Relaxed structures from a DFT study of a Si dangling bond (backed by two Si and one O) near the interface of HfO2/SiO2 on Si(001) (model 2)

They can include metastable forms and reference structures, such as a clean host or a free molecule. Learned potentials proposed many of the starting structures, and made any amorphous part.

A periodic cell (H3Hf33O130Si122, net moment 1 μB), relaxed in r2SCAN:
288
Lattice="10.8885 0 0 0 10.8885 0 -0.2638 -0.329 39.0348" pbc="T T T"
O 7.947 7.984 0.182
O 2.739 8.065 0.239
O 2.659 2.573 0.338
Si 9.019 9.175 0.543
Si 7.348 1.626 0.623
Si 1.648 6.89 0.576
Si 1.568 1.421 0.723
Si 8.966 3.437 0.706
Si 6.835 6.879 0.664
Si 3.841 9.187 0.723
Si 3.74 3.711 0.782
Si 10.773 8.02 1.718
Si 5.457 2.522 1.84
Si 10.764 2.531 1.944
Si 8.022 5.236 1.895
Si 2.666 10.724 2.024
Si 8.087 10.757 2.027
Si 2.613 5.311 2.053
Si 5.363 8.031 2.067
Si 9.457 6.637 3.187
Si 1.213 9.335 3.248
Si 4.086 1.203 3.298
Si 1.201 3.941 3.329
Si 6.688 3.915 3.31
Si 9.512 1.147 3.376
Si 4.016 6.628 3.389
Si 6.693 9.433 3.386
Si 2.656 2.574 4.622
Si 2.598 8.007 4.65
Si 8.108 8.002 4.616
Si 8.09 2.552 4.65
Si 5.358 5.25 4.716
Si 10.756 5.312 4.668
Si 10.835 10.674 4.713
Si 5.342 10.753 4.751
Si 1.319 1.19 6.007
Si 9.421 3.926 6.029
Si 1.259 6.647 6.025
Si 6.741 6.643 6.008
Si 9.441 9.337 6.047
Si 3.955 9.36 6.041
Si 6.736 1.222 6.055
Si 3.981 3.911 6.058
Si 5.373 2.571 7.413
Si 10.821 2.553 7.352
Si 2.619 5.293 7.394
Si 8.072 5.287 7.394
Si 5.349 7.989 7.367
Si 10.804 7.989 7.408
Si 2.628 10.727 7.412
Si 8.078 10.722 7.394
Si 4.012 1.193 8.744
Si 9.453 1.206 8.734
Si 1.267 3.917 8.74
Si 6.71 9.343 8.736
Si 6.725 3.946 8.783
Si 3.988 6.648 8.765
Si 9.435 6.633 8.758
Si 1.263 9.36 8.772
Si 2.658 2.569 10.078
Si 8.132 2.594 10.119
Si 5.349 5.297 10.138
Si 10.778 5.26 10.106
Si 2.635 8.016 10.147
Si 8.074 7.992 10.113
Si 5.357 10.705 10.088
Si 10.755 10.698 10.107
Si 1.263 1.195 11.367
Si 6.754 1.182 11.386
Si 4.008 3.907 11.484
Si 1.225 6.627 11.457
Si 6.728 6.649 11.502
Si 9.397 9.347 11.514
Si 4.018 9.384 11.508
Si 9.469 3.95 11.561
Si 2.588 -0.103 12.765
Si 0.02 2.531 12.811
Si 5.437 2.505 12.764
Si 2.598 5.28 12.793
Si 8.028 10.752 12.84
Si 8.046 5.303 12.931
Si 10.738 7.949 12.864
Si 5.418 8.046 12.875
Si 9.483 1.202 14.117
Si 3.965 1.264 14.103
Si 4.001 6.634 14.1
Si 1.269 9.365 14.095
Si 6.719 3.823 14.245
Si 1.365 3.861 14.24
Si 6.661 9.496 14.33
Si 9.342 6.699 14.37
Si 4.953 4.908 15.328
Si 3.382 3.129 15.44
Si 10.534 4.938 15.395
Si 2.81 8.177 15.378
Si 10.655 10.554 15.419
Si 8.368 2.671 15.55
Si 4.872 10.555 15.557
Si 8.276 8.474 15.703
O 9.414 3.87 15.92
O 3.874 9.302 15.92
O 9.535 9.484 16.004
O 0.442 5.343 16.737
H 5.258 5.26 16.745
O 2.084 7.474 16.653
O 8.034 1.901 16.949
O 5.046 0.415 17.006
O 3.787 2.726 17.011
O 7.566 8.335 17.191
Si 1.184 6.487 17.541
Si 4.64 1.699 17.927
O 0.015 7.367 18.222
Si 7.597 1.47 18.453
O 7.554 10.721 18.519
O 6.076 2.082 18.62
O 2.132 5.651 18.562
Si 7.578 9.11 18.625
O 3.883 7.466 19.11
O 3.582 1.506 19.17
O 8.902 8.632 19.435
O 4.193 9.988 19.44
O 6.335 8.528 19.524
O 8.644 2.042 19.558
Si 10.345 7.913 19.623
Si 3.07 6.208 19.738
Si 4.764 8.56 19.91
Si 3.636 0.35 20.269
O 4.181 5.188 20.274
O 0.58 8.787 20.319
O 10.466 3.82 20.586
O 9.959 6.607 20.578
Si 9.646 2.412 20.816
O 6.789 5.808 20.794
O 2.022 6.585 20.946
O 2.224 -0.109 20.972
O 10.729 1.164 21.005
Si 5.42 5.129 21.312
O 4.572 0.714 21.521
O 4.269 8.386 21.465
O 5.568 3.578 21.697
Hf 8.266 6.718 21.725
O 6.981 10.486 21.726
Hf 0.253 5.259 21.84
Hf 1.952 8.531 21.757
Si 1.01 0.562 21.938
O 8.775 2.463 22.195
O 9.12 8.657 22.237
Si 5.7 0.243 22.536
O 6.838 7.983 22.666
Si 7.723 9.383 22.672
O 0.669 10.039 22.715
O 9.206 5.458 22.839
O 5.085 5.78 22.821
O 1.661 1.605 22.939
O 0.572 7.385 23.003
O 0.008 3.733 23.081
O 2.049 5.045 23.149
O 6.105 1.512 23.473
Hf 5.413 3.532 23.636
Hf 4.93 7.735 23.645
O 2.927 8.221 23.562
O 5.411 10.01 23.707
Hf 9.127 3.346 23.935
Hf 1.634 3.214 24.14
Hf 10.367 8.893 24.064
O 8.176 10.097 24.054
O 3.691 2.789 24.323
O 7.207 4.005 24.287
Hf 1.96 6.585 24.495
O 8.949 7.753 25.008
Hf 6.706 0.381 25.235
O -0.113 2.43 25.224
O 3.824 6.546 25.19
O 8.278 1.872 25.278
O 6.155 7.509 25.306
O 0.65 5.243 25.367
O 0.097 10.28 25.44
O 0.659 7.851 25.647
O 5.22 4.344 25.874
O 9.105 4.494 25.934
Hf 9.97 6.355 26.14
O 5.844 1.929 26.162
O 2.065 3.364 26.158
Hf 9.818 0.847 26.294
Hf 3.922 2.684 26.434
Hf 7.181 3.591 26.406
Hf 7.483 8.551 26.494
O 5.732 10.014 26.455
O 8.231 10.475 26.544
Hf 5.169 6.26 26.763
Hf 0.238 3.724 27.037
O 3.313 0.887 27.196
Hf 1.229 9.462 27.176
O 3.104 8.722 27.291
O 6.856 5.227 27.537
O 8.949 7.54 27.512
O 9.733 2.342 27.69
O 0.056 0.063 27.9
O -0.15 5.571 27.881
O 6.23 7.753 27.875
Hf 4.521 10.068 28.146
O 3.818 6.106 28.242
O 7.25 2.789 28.311
O 3.86 3.38 28.341
O 1.121 2.699 28.528
O 0.754 8.065 28.513
O 6.465 10.066 29.103
Hf 2.834 1.719 29.154
Hf 2.73 7.612 29.244
O 2.361 10.225 29.183
Hf 9.927 7.127 29.312
O 4.642 0.827 29.375
Hf 10.482 1.381 29.452
Hf 7.17 4.483 29.53
O 8.609 0.719 29.617
Hf 6.614 1.258 29.564
O 8.881 5.433 29.749
O 4.418 8.568 29.672
Hf 6.369 8.075 29.931
Hf 4.105 4.66 30.004
O 5.901 5.984 29.998
O 8.512 8.377 30.11
O 5.669 3.159 30.268
O 1.426 1.238 30.519
O 2.691 5.954 30.506
O 2.904 3.166 30.823
O 10.489 10.415 30.792
O 10.463 2.844 31.044
O -0.164 6.445 31.016
O 1.864 8.206 31.052
Hf 1.622 10.176 31.18
Hf 8.511 10.28 31.236
O 7.849 3.804 31.38
O 7.029 1.093 31.501
Hf 9.696 4.717 31.578
O 6.745 9.205 31.682
Hf 1.361 2.702 32.029
O 3.374 10.41 32.044
O 4.932 4.69 32.144
Hf 1.56 6.522 32.244
Hf 6.156 2.846 32.325
O 0.807 4.577 32.482
O 5.416 7.379 32.548
O 1.107 0.709 32.913
O 4.734 1.579 32.927
Si 4.755 5.981 33.139
Si 6.176 8.708 33.126
O 8.851 10.326 33.21
Si 4.188 0.117 33.294
O 9.007 5.394 33.283
O 3.196 6.255 33.349
O 0.592 7.612 33.58
O 5.262 9.874 33.768
O 6.604 3.331 34.176
O 7.402 8.409 34.151
Si 1.654 0.902 34.425
O 1.582 2.602 34.374
O 5.625 5.765 34.474
O 3.14 0.325 34.559
Si 8.547 9.521 34.582
Si 9.251 5.154 34.85
O 10.192 3.816 34.995
Si 0.049 7.65 35.085
Si 6.416 4.55 35.196
O 9.914 8.903 35.216
Si 0.803 3.564 35.518
O 10.058 6.364 35.521
O 0.739 0.389 35.639
O 1.641 4.9 35.742
O 7.887 5 35.694
O 7.895 10.386 35.808
O 1.346 7.55 36.094
O 5.498 4.255 36.492
Si 1.94 6.169 36.728
O 0.733 2.663 36.859
O 3.557 6.181 36.913
Si 0.221 1.126 36.998
O 9.509 1.085 37.09
Si 8.34 -0.026 37.284
Si 4.688 5.182 37.533
O 7.109 0.669 38.105
O 1.156 5.878 38.136
O 8.985 9.642 38.162
O 0.844 0.45 38.319
H 9.078 3.499 38.356
O 5.757 6.057 38.376
O 3.929 4.113 38.454
H 4.21 9.452 38.552

A periodic cell (H3Hf33O130Si122, net moment 1 μB), relaxed in r2SCAN:
288
Lattice="10.8885 0 0 0 10.8885 0 -0.2638 -0.329 39.0348" pbc="T T T"
O 7.951 7.979 0.182
O 2.741 8.057 0.243
O 2.664 2.566 0.34
Si 9.022 9.17 0.544
Si 7.353 1.622 0.625
Si 1.651 6.882 0.582
Si 1.573 1.413 0.722
Si 8.971 3.432 0.707
Si 6.839 6.873 0.663
Si 3.844 9.18 0.724
Si 3.742 3.705 0.786
Si 10.775 8.014 1.72
Si 5.461 2.516 1.84
Si 10.768 2.522 1.943
Si 8.025 5.23 1.895
Si 2.67 10.717 2.025
Si 8.09 10.751 2.028
Si 2.615 5.303 2.058
Si 5.366 8.024 2.066
Si 9.46 6.63 3.187
Si 1.217 9.329 3.248
Si 4.089 1.196 3.299
Si 1.202 3.932 3.33
Si 6.692 3.909 3.31
Si 9.515 1.14 3.376
Si 4.02 6.621 3.39
Si 6.696 9.426 3.386
Si 8.094 2.545 4.649
Si 2.659 2.565 4.622
Si 8.11 7.995 4.616
Si 5.362 5.243 4.716
Si 10.758 5.304 4.668
Si 2.601 8 4.65
Si 10.838 10.667 4.713
Si 5.344 10.746 4.751
Si 1.322 1.182 6.008
Si 9.424 3.918 6.029
Si 1.262 6.639 6.024
Si 6.744 6.636 6.008
Si 9.444 9.329 6.046
Si 3.958 9.353 6.041
Si 6.739 1.214 6.053
Si 3.983 3.903 6.057
Si 10.823 2.545 7.351
Si 5.376 2.563 7.412
Si 2.622 5.285 7.392
Si 8.075 5.279 7.394
Si 5.351 7.981 7.366
Si 10.807 7.98 7.406
Si 2.631 10.719 7.412
Si 8.081 10.714 7.393
Si 4.015 1.185 8.743
Si 9.455 1.198 8.732
Si 1.27 3.909 8.739
Si 6.713 9.335 8.735
Si 6.728 3.937 8.781
Si 3.99 6.64 8.763
Si 9.438 6.624 8.756
Si 1.266 9.351 8.77
Si 2.66 2.561 10.076
Si 8.134 2.586 10.117
Si 5.351 5.288 10.136
Si 10.781 5.252 10.104
Si 2.637 8.007 10.145
Si 8.076 7.983 10.11
Si 5.36 10.696 10.087
Si 10.757 10.689 10.105
Si 1.265 1.185 11.364
Si 6.757 1.173 11.385
Si 4.01 3.897 11.481
Si 1.228 6.618 11.455
Si 6.729 6.64 11.499
Si 9.399 9.337 11.512
Si 4.019 9.375 11.505
Si 9.471 3.941 11.558
Si 0.021 2.521 12.808
Si 5.438 2.496 12.761
Si 2.6 5.27 12.791
Si 8.03 10.742 12.838
Si 2.59 10.776 12.763
Si 8.047 5.293 12.927
Si 10.739 7.94 12.862
Si 5.42 8.037 12.872
Si 9.485 1.192 14.115
Si 3.966 1.255 14.1
Si 4.003 6.625 14.097
Si 1.271 9.355 14.092
Si 6.72 3.814 14.242
Si 1.366 3.851 14.236
Si 6.662 9.486 14.326
Si 9.343 6.689 14.365
Si 4.956 4.899 15.325
Si 3.385 3.121 15.436
Si 10.534 4.927 15.389
Si 2.812 8.168 15.375
Si 10.655 10.543 15.416
Si 8.368 2.662 15.546
Si 4.873 10.545 15.552
Si 8.275 8.462 15.699
O 9.415 3.86 15.918
O 3.876 9.293 15.917
O 9.535 9.473 16
O 0.444 5.333 16.73
H 5.261 5.25 16.743
O 2.085 7.467 16.651
O 8.031 1.892 16.944
O 5.048 0.405 17.002
O 3.79 2.718 17.007
O 7.566 8.321 17.188
Si 1.185 6.477 17.535
Si 4.64 1.688 17.922
O 0.014 7.355 18.215
Si 7.597 1.458 18.448
O 7.556 10.709 18.512
O 6.076 2.068 18.618
O 2.133 5.637 18.554
Si 7.578 9.098 18.62
O 3.89 7.445 19.099
O 3.58 1.492 19.163
O 8.9 8.618 19.433
O 4.183 9.971 19.427
O 6.334 8.522 19.52
O 8.645 2.027 19.552
Si 10.345 7.901 19.617
Si 3.072 6.192 19.729
Si 4.761 8.547 19.9
Si 3.635 0.335 20.259
O 4.18 5.169 20.267
O 0.579 8.776 20.312
O 10.465 3.805 20.58
O 9.96 6.595 20.571
Si 9.646 2.397 20.811
O 6.788 5.797 20.783
O 2.023 6.572 20.936
O 2.225 -0.122 20.967
O 10.731 1.151 21.002
Si 5.421 5.115 21.302
O 4.576 0.698 21.508
O 4.263 8.373 21.454
O 5.576 3.563 21.687
Hf 8.265 6.706 21.715
Hf 1.954 8.516 21.747
O 6.984 10.475 21.73
Hf 0.252 5.245 21.833
Si 1.011 0.548 21.935
O 8.775 2.445 22.19
O 9.116 8.647 22.24
Si 5.695 0.228 22.532
O 6.832 7.965 22.655
Si 7.714 9.365 22.676
O 0.67 10.024 22.711
O 9.204 5.444 22.828
O 5.084 5.762 22.813
O 1.664 1.59 22.936
O 0.572 7.366 22.991
O 0.006 3.718 23.075
O 2.048 5.029 23.139
O 6.097 1.498 23.47
Hf 5.416 3.527 23.625
Hf 4.927 7.726 23.637
O 2.923 8.205 23.553
O 5.396 9.992 23.697
Hf 9.126 3.328 23.93
Hf 1.631 3.2 24.135
Hf 10.373 8.87 24.055
O 8.148 10.064 24.072
O 3.692 2.79 24.319
O 7.209 3.991 24.28
Hf 1.962 6.567 24.486
O 8.951 7.729 24.994
Hf 6.702 0.378 25.235
O -0.114 2.412 25.216
O 3.822 6.536 25.187
O 8.28 1.858 25.276
O 6.151 7.509 25.295
O 0.652 5.223 25.359
O 0.088 10.255 25.437
O 0.659 7.827 25.634
O 5.224 4.354 25.864
O 9.103 4.479 25.925
Hf 9.974 6.338 26.133
O 5.842 1.936 26.15
O 2.062 3.345 26.155
Hf 9.823 0.831 26.295
Hf 3.932 2.711 26.421
Hf 7.182 3.59 26.401
Hf 7.503 8.547 26.466
O 5.727 10.022 26.454
O 8.232 10.471 26.55
Hf 5.17 6.273 26.763
Hf 0.234 3.708 27.032
O 3.341 0.931 27.247
O 3.116 8.747 27.247
Hf 1.224 9.425 27.175
O 6.851 5.222 27.537
O 8.959 7.532 27.499
O 9.741 2.322 27.69
O 0.081 0.054 27.896
O -0.164 5.544 27.873
O 6.26 7.755 27.855
Hf 4.512 10.089 28.142
O 7.247 2.78 28.305
O 3.881 3.451 28.329
O 3.833 6.162 28.258
O 1.125 2.714 28.535
O 0.751 8.011 28.49
O 6.479 10.09 29.083
Hf 2.888 1.831 29.168
O 2.339 10.057 29.196
Hf 9.935 7.104 29.306
Hf 2.73 7.681 29.273
O 4.623 0.814 29.428
Hf 10.514 1.369 29.452
Hf 7.176 4.473 29.524
O 8.621 0.744 29.641
Hf 6.614 1.254 29.572
O 4.458 8.586 29.666
O 8.887 5.415 29.75
Hf 6.404 8.095 29.898
Hf 4.132 4.738 30.009
O 5.935 6.006 30.001
O 8.547 8.395 30.091
O 5.661 3.174 30.263
O 1.495 1.231 30.497
O 2.717 6.004 30.529
O 2.91 3.233 30.815
O 10.507 10.446 30.797
O 10.494 2.826 31.048
O -0.157 6.418 31.014
O 1.83 8.203 31.089
Hf 1.637 10.172 31.188
Hf 8.529 10.289 31.241
O 7.855 3.782 31.372
O 7.012 1.087 31.511
Hf 9.704 4.694 31.579
O 6.774 9.183 31.675
Hf 1.388 2.703 32.028
O 4.949 4.724 32.141
O 3.387 10.372 32.06
Hf 6.145 2.853 32.316
Hf 1.556 6.51 32.263
O 0.81 4.563 32.495
O 5.379 7.412 32.595
O 1.133 0.718 32.91
O 4.685 1.608 32.886
Si 6.185 8.726 33.127
Si 4.75 5.996 33.161
O 8.866 10.327 33.214
Si 4.196 0.131 33.286
O 9.01 5.37 33.285
O 3.185 6.231 33.377
O 0.578 7.593 33.593
O 5.315 9.933 33.757
O 6.582 3.317 34.175
O 7.409 8.414 34.153
Si 1.673 0.906 34.426
O 1.598 2.603 34.38
O 5.63 5.761 34.486
O 3.159 0.33 34.561
Si 8.553 9.522 34.586
Si 9.251 5.137 34.854
O 10.199 3.804 35.002
Si 0.04 7.638 35.098
Si 6.411 4.536 35.2
O 9.915 8.899 35.228
Si 0.812 3.558 35.523
O 10.044 6.355 35.529
O 0.752 0.387 35.635
O 1.642 4.898 35.748
O 7.887 4.97 35.695
O 7.901 10.39 35.809
O 1.338 7.542 36.105
O 5.493 4.244 36.496
Si 1.94 6.164 36.736
O 0.746 2.655 36.863
O 3.558 6.179 36.918
Si 0.233 1.119 36.996
O 9.521 1.079 37.092
Si 8.348 -0.028 37.286
Si 4.689 5.178 37.536
O 7.117 0.669 38.106
O 1.159 5.868 38.143
O 8.989 9.638 38.164
O 0.855 0.439 38.317
H 9.082 3.491 38.356
O 5.763 6.051 38.374
O 3.928 4.114 38.461
H 4.21 9.444 38.551

A periodic cell (H3Hf33O130Si122, charge +1), relaxed in r2SCAN:
288
Lattice="10.8885 0 0 0 10.8885 0 -0.2638 -0.329 39.0348" pbc="T T T"
O 7.953 7.985 0.185
O 2.742 8.069 0.242
O 2.664 2.574 0.341
Si 9.024 9.177 0.535
Si 7.354 1.627 0.612
Si 1.654 6.89 0.565
Si 1.571 1.422 0.714
Si 8.971 3.44 0.693
Si 6.838 6.88 0.654
Si 3.846 9.191 0.712
Si 3.745 3.713 0.775
Si 10.778 8.021 1.708
Si 5.463 2.523 1.831
Si 10.767 2.535 1.934
Si 8.026 5.237 1.886
Si 2.618 5.313 2.046
Si 2.671 10.728 2.016
Si 8.093 10.76 2.021
Si 5.367 8.035 2.057
Si 9.461 6.639 3.175
Si 1.218 9.338 3.237
Si 4.09 1.206 3.289
Si 1.203 3.944 3.319
Si 6.692 3.918 3.3
Si 9.517 1.153 3.367
Si 4.02 6.633 3.38
Si 6.697 9.437 3.376
Si 2.661 2.578 4.61
Si 8.095 2.556 4.64
Si 2.601 8.011 4.639
Si 8.111 8.004 4.603
Si 5.363 5.254 4.705
Si 10.759 5.315 4.657
Si 10.842 10.68 4.703
Si 5.345 10.757 4.741
Si 1.325 1.198 5.999
Si 6.739 1.226 6.042
Si 3.984 3.915 6.045
Si 9.425 3.93 6.018
Si 6.745 6.647 5.998
Si 1.262 6.651 6.012
Si 9.445 9.341 6.031
Si 3.958 9.364 6.031
Si 10.825 2.56 7.343
Si 5.378 2.576 7.399
Si 2.624 5.299 7.38
Si 8.075 5.29 7.383
Si 5.351 7.992 7.355
Si 10.806 7.993 7.391
Si 2.634 10.733 7.403
Si 8.083 10.725 7.378
Si 4.019 1.201 8.733
Si 9.454 1.21 8.718
Si 1.273 3.929 8.73
Si 9.437 6.64 8.742
Si 6.715 9.347 8.72
Si 6.726 3.95 8.772
Si 3.992 6.65 8.754
Si 1.265 9.362 8.755
Si 2.667 2.581 10.067
Si 8.139 2.599 10.102
Si 5.349 5.298 10.13
Si 10.78 5.275 10.094
Si 2.638 8.024 10.13
Si 8.066 7.987 10.098
Si 5.367 10.709 10.073
Si 10.756 10.7 10.088
Si 1.265 1.199 11.34
Si 6.754 1.198 11.375
Si 1.239 6.634 11.449
Si 4.012 3.913 11.484
Si 9.47 3.963 11.539
Si 6.724 6.649 11.498
Si 9.391 9.346 11.489
Si 4.028 9.387 11.486
Si 2.618 -0.073 12.73
Si 5.44 2.51 12.769
Si 0.043 2.558 12.775
Si 2.6 5.285 12.799
Si 8.002 10.725 12.822
Si 8.046 5.299 12.922
Si 10.706 7.936 12.851
Si 5.408 8.045 12.868
Si 1.362 9.322 14.038
Si 3.972 1.268 14.111
Si 9.432 1.289 14.056
Si 4.007 6.629 14.113
Si 1.369 3.862 14.242
Si 6.717 3.832 14.253
Si 6.639 9.488 14.334
Si 9.336 6.68 14.377
Si 10.5 10.404 15.012
Si 4.955 4.907 15.348
Si 10.545 4.931 15.404
Si 2.832 8.148 15.429
Si 3.383 3.128 15.455
Si 8.342 2.694 15.591
Si 4.867 10.562 15.573
Si 8.234 8.434 15.698
O 9.423 3.863 15.928
O 3.863 9.31 15.934
O 9.529 9.476 15.902
O 0.474 5.332 16.726
O 2.044 7.497 16.675
H 5.263 5.262 16.762
O 5.046 0.425 17.009
O 8.041 1.883 16.958
O 3.785 2.724 17.017
O 7.587 8.345 17.197
Si 1.176 6.474 17.575
Si 4.639 1.702 17.948
O -0.019 7.32 18.241
Si 7.6 1.467 18.479
O 7.544 10.719 18.514
O 6.081 2.091 18.617
O 2.153 5.643 18.56
Si 7.58 9.11 18.65
O 3.876 7.471 19.098
O 3.581 1.504 19.179
O 8.917 8.651 19.426
O 4.203 9.995 19.428
O 6.329 8.517 19.513
O 8.654 2.036 19.562
Si 3.083 6.208 19.748
Si 10.336 7.894 19.653
Si 4.756 8.561 19.91
Si 3.636 0.34 20.28
O 4.211 5.201 20.267
O 0.594 8.765 20.307
O 10.462 3.826 20.58
O 9.938 6.599 20.606
Si 9.653 2.418 20.835
O 6.812 5.791 20.821
O 2.027 6.571 20.946
O 2.221 -0.117 20.966
O 10.735 1.168 21.015
Si 5.43 5.128 21.333
O 4.577 0.702 21.525
O 4.259 8.388 21.457
O 5.556 3.573 21.709
O 6.978 10.461 21.715
Hf 8.271 6.688 21.794
Hf 1.951 8.517 21.774
Si 1.013 0.553 21.948
Hf 0.265 5.243 21.868
O 8.767 2.467 22.198
O 9.122 8.636 22.23
Si 5.706 0.224 22.538
O 6.842 7.973 22.686
Si 7.732 9.372 22.671
O 0.666 10.024 22.709
O 5.088 5.787 22.829
O 9.241 5.433 22.892
O 1.681 1.579 22.951
O 0.577 7.373 23.004
O 0.027 3.681 23.06
O 2.049 5.035 23.154
O 6.122 1.493 23.466
O 2.932 8.211 23.568
Hf 5.426 3.498 23.652
Hf 4.936 7.725 23.671
O 5.419 9.995 23.711
Hf 9.145 3.337 23.951
O 8.202 10.104 24.036
Hf 1.647 3.197 24.148
Hf 10.367 8.888 24.081
O 3.696 2.767 24.328
O 7.22 3.992 24.287
Hf 1.962 6.575 24.509
O 8.947 7.746 25.01
Hf 6.723 0.367 25.238
O -0.1 2.42 25.231
O 3.826 6.538 25.201
O 8.29 1.86 25.282
O 6.16 7.496 25.322
O 0.644 5.229 25.358
O 0.11 10.272 25.445
O 0.659 7.839 25.648
O 5.226 4.331 25.872
O 9.109 4.48 25.94
O 5.85 1.922 26.14
Hf 9.97 6.343 26.143
O 2.078 3.367 26.162
Hf 9.828 0.837 26.303
Hf 3.926 2.666 26.443
Hf 7.187 3.581 26.41
Hf 7.478 8.538 26.52
O 5.744 10.004 26.461
O 8.243 10.457 26.537
Hf 5.17 6.241 26.776
Hf 0.248 3.715 27.045
O 3.317 0.87 27.197
Hf 1.242 9.457 27.193
O 3.112 8.701 27.298
O 6.86 5.215 27.542
O 8.949 7.523 27.518
O 9.739 2.334 27.695
O 0.06 0.054 27.907
O -0.14 5.563 27.88
O 6.22 7.739 27.89
Hf 4.53 10.045 28.154
O 7.247 2.772 28.309
O 3.87 3.359 28.348
O 3.819 6.083 28.251
O 1.13 2.685 28.529
O 0.757 8.055 28.518
O 6.472 10.045 29.11
Hf 2.838 1.699 29.159
O 2.362 10.214 29.18
Hf 9.929 7.114 29.319
Hf 2.732 7.591 29.251
O 4.647 0.807 29.377
Hf 10.484 1.372 29.458
Hf 7.175 4.465 29.536
O 8.612 0.705 29.616
Hf 6.617 1.241 29.568
O 8.889 5.414 29.749
O 4.416 8.551 29.685
Hf 4.11 4.639 30.012
O 5.905 5.963 30.005
Hf 6.365 8.054 29.954
O 8.51 8.356 30.119
O 5.675 3.14 30.276
O 1.427 1.223 30.523
O 2.696 5.936 30.515
O 2.91 3.146 30.828
O 10.491 10.4 30.793
O 10.468 2.834 31.047
O -0.159 6.431 31.021
O 1.867 8.192 31.055
Hf 1.622 10.161 31.184
Hf 8.513 10.265 31.235
O 7.853 3.793 31.386
O 7.037 1.079 31.505
Hf 9.7 4.705 31.582
O 6.744 9.2 31.689
Hf 1.364 2.688 32.031
O 3.373 10.401 32.047
O 4.933 4.671 32.151
Hf 1.565 6.508 32.248
Hf 6.162 2.827 32.331
O 0.812 4.564 32.489
O 5.432 7.359 32.538
O 1.106 0.696 32.916
O 4.746 1.558 32.94
Si 4.761 5.968 33.138
Si 6.178 8.693 33.13
O 8.858 10.313 33.209
Si 4.188 0.099 33.301
O 9.012 5.387 33.289
O 3.204 6.251 33.353
O 0.594 7.604 33.581
O 5.253 9.847 33.778
O 6.613 3.319 34.182
O 7.405 8.399 34.157
Si 1.655 0.888 34.426
O 1.586 2.589 34.378
O 5.63 5.755 34.476
O 3.139 0.309 34.565
Si 8.551 9.511 34.579
Si 9.257 5.146 34.854
O 10.196 3.807 35.002
Si 0.05 7.643 35.084
Si 6.426 4.542 35.194
O 9.914 8.893 35.223
Si 0.81 3.555 35.516
O 10.066 6.354 35.527
O 0.736 0.38 35.641
O 1.651 4.89 35.742
O 7.894 4.993 35.701
O 7.9 10.384 35.804
O 1.35 7.546 36.094
O 5.506 4.249 36.494
Si 1.945 6.164 36.717
O 0.741 2.658 36.862
O 3.562 6.181 36.912
Si 0.222 1.124 36.993
O 9.51 1.089 37.099
Si 8.343 -0.026 37.275
Si 4.694 5.182 37.523
O 7.11 0.665 38.102
O 1.165 5.873 38.133
O 8.988 9.645 38.16
O 0.844 0.446 38.319
H 9.086 3.507 38.347
O 5.759 6.059 38.373
O 3.936 4.118 38.455
H 4.214 9.458 38.543
